Relaxed crystal structures

Hf2In2C (P63/mmc), relaxed in r2SCAN:
{"group": "P6_3/mmc", "cell": {"a": 3.331, "c": 20.237}, "sites": [["Hf", "4f", "1/3", "2/3", 0.0596], ["In", "4f", "1/3", "2/3", 0.681], ["C", "2a", 0, 0, 0]]}

Hf2Tl2C (P63/mmc), relaxed in r2SCAN:
{"group": "P6_3/mmc", "cell": {"a": 3.361, "c": 20.317}, "sites": [["Hf", "4f", "1/3", "2/3", 0.0586], ["Tl", "4f", "1/3", "2/3", 0.6798], ["C", "2a", 0, 0, 0]]}

Zr2CBi2 (P63/mmc), relaxed in r2SCAN:
{"group": "P6_3/mmc", "cell": {"a": 3.414, "c": 23.687}, "sites": [["Zr", "4f", "1/3", "2/3", 0.0522], ["Bi", "4f", "1/3", "2/3", 0.6586], ["C", "2a", 0, 0, 0]]}

Hf2Sn2C (P63/mmc), relaxed in r2SCAN:
{"group": "P6_3/mmc", "cell": {"a": 3.324, "c": 20.047}, "sites": [["Hf", "4f", "1/3", "2/3", 0.0625], ["Sn", "4f", "1/3", "2/3", 0.6787], ["C", "2a", 0, 0, 0]]}

Nb2Sn2C (P63/mmc), relaxed in r2SCAN:
{"group": "P6_3/mmc", "cell": {"a": 3.297, "c": 19.145}, "sites": [["Nb", "4f", "1/3", "2/3", 0.0594], ["Sn", "4f", "1/3", "2/3", 0.6759], ["C", "2a", 0, 0, 0]]}

Zr2CSb2 (P63/mmc), relaxed in r2SCAN:
{"group": "P6_3/mmc", "cell": {"a": 3.367, "c": 23.502}, "sites": [["Zr", "4f", "1/3", "2/3", 0.0537], ["Sb", "4f", "1/3", "2/3", 0.6563], ["C", "2a", 0, 0, 0]]}

Ti3Cd2C2 (R-3m), relaxed in SCAN:
{"group": "R-3m", "cell": {"a": 3.094, "c": 36.083}, "sites": [["Ti", "3a", 0, 0, 0], ["Ti", "6c", 0, 0, 0.2687], ["Cd", "6c", 0, 0, 0.1317], ["C", "6c", 0, 0, 0.3692]]}

Hf3Hg2C2 (R-3m), relaxed in SCAN:
{"group": "R-3m", "cell": {"a": 3.301, "c": 36.262}, "sites": [["Hf", "3a", 0, 0, 0], ["Hf", "6c", 0, 0, 0.2638], ["Hg", "6c", 0, 0, 0.1335], ["C", "6c", 0, 0, 0.3714]]}

Zr6In2C3Bi4 (C2/m), relaxed in r2SCAN:
{"group": "C2/m", "cell": {"a": 5.87, "b": 10.168, "c": 11.223, "beta": 100.02}, "sites": [["Zr", "4i", 0.7028, 0, 0.1126], ["Zr", "8j", 0.7047, 0.334, 0.1121], ["In", "4i", 0.4542, 0, 0.3613], ["Bi", "8j", 0.4446, 0.3336, 0.3352], ["C", "2a", 0, 0, 0], ["C", "4g", 0, 0.3317, 0]]}

Zr6Pb2C3Bi4 (C2/m), relaxed in SCAN:
{"group": "C2/m", "cell": {"a": 5.89, "b": 10.159, "c": 11.871, "beta": 107.18}, "sites": [["Zr", "4i", 0.7321, 0, 0.1088], ["Zr", "8j", 0.7316, 0.3332, 0.1094], ["Pb", "4i", 0.5447, 0, 0.3522], ["Bi", "8j", 0.5294, 0.3333, 0.33], ["C", "2a", 0, 0, 0], ["C", "4g", 0, 0.3323, 0]]}

Zr6Pb2C3Bi4 (C2/m), relaxed in r2SCAN:
{"group": "C2/m", "cell": {"a": 5.888, "b": 10.195, "c": 12.27, "beta": 108.19}, "sites": [["Zr", "4i", 0.7352, 0, 0.1062], ["Zr", "8j", 0.7363, 0.3337, 0.1063], ["Pb", "4i", 0.5568, 0, 0.3438], ["Bi", "8j", 0.542, 0.3333, 0.3221], ["C", "2a", 0, 0, 0], ["C", "4g", 0, 0.3322, 0]]}

Zr4TlC2Bi3 (R-3m), relaxed in r2SCAN:
{"group": "R-3m", "cell": {"a": 6.818, "c": 33.827}, "sites": [["Zr", "6c", 0, 0, 0.7029], ["Zr", "18h", 0.1674, 0.8326, 0.0366], ["Tl", "6c", 0, 0, 0.4535], ["Bi", "18h", 0.8339, 0.1661, 0.1096], ["C", "3a", 0, 0, 0], ["C", "9e", 0.5, 0, 0]]}

Zr3PbC2Bi (P2/m), relaxed in r2SCAN:
{"group": "P2/m", "cell": {"a": 5.86, "b": 3.375, "c": 14.478, "beta": 97.08}, "sites": [["Zr", "1a", 0, 0, 0], ["Zr", "1e", 0.5, 0.5, 0], ["Zr", "2m", 0.7227, 0, 0.1789], ["Zr", "2n", 0.2197, 0.5, 0.1789], ["C", "2m", 0.3637, 0, 0.0986], ["C", "2n", 0.8629, 0.5, 0.0974], ["Pb", "2m", 0.111, 0, 0.3727], ["Bi", "2n", 0.6057, 0.5, 0.355]]}

Hf4TlC2Bi3 (R-3m), relaxed in r2SCAN:
{"group": "R-3m", "cell": {"a": 6.745, "c": 33.582}, "sites": [["Hf", "6c", 0, 0, 0.7024], ["Hf", "18h", 0.1676, 0.8324, 0.0361], ["Tl", "6c", 0, 0, 0.4527], ["Bi", "18h", 0.8334, 0.1666, 0.109], ["C", "3a", 0, 0, 0], ["C", "9e", 0.5, 0, 0]]}

Hf4TlC2Bi3 (P-3m1), relaxed in r2SCAN:
{"group": "P-3m1", "cell": {"a": 6.712, "c": 11.738}, "sites": [["Hf", "2d", "2/3", "1/3", 0.1043], ["Hf", "6i", 0.1687, 0.8313, 0.1031], ["Tl", "2d", "1/3", "2/3", 0.4044], ["Bi", "6i", 0.8352, 0.1648, 0.3124], ["C", "1a", 0, 0, 0], ["C", "3e", 0.5, 0, 0]]}

Hf4TlC2Bi3 (Amm2), relaxed in r2SCAN:
{"group": "Amm2", "cell": {"a": 22.683, "b": 3.359, "c": 5.799}, "sites": [["Hf", "4c", 0.1086, 0, 0], ["Hf", "4c", 0.215, 0, 0.3332], ["Tl", "2a", 0, 0, 0.3337], ["C", "4c", 0.1614, 0, 0.6666], ["Bi", "2b", 0.5, 0, 0.5298], ["Bi", "4c", 0.3269, 0, 0.999]]}
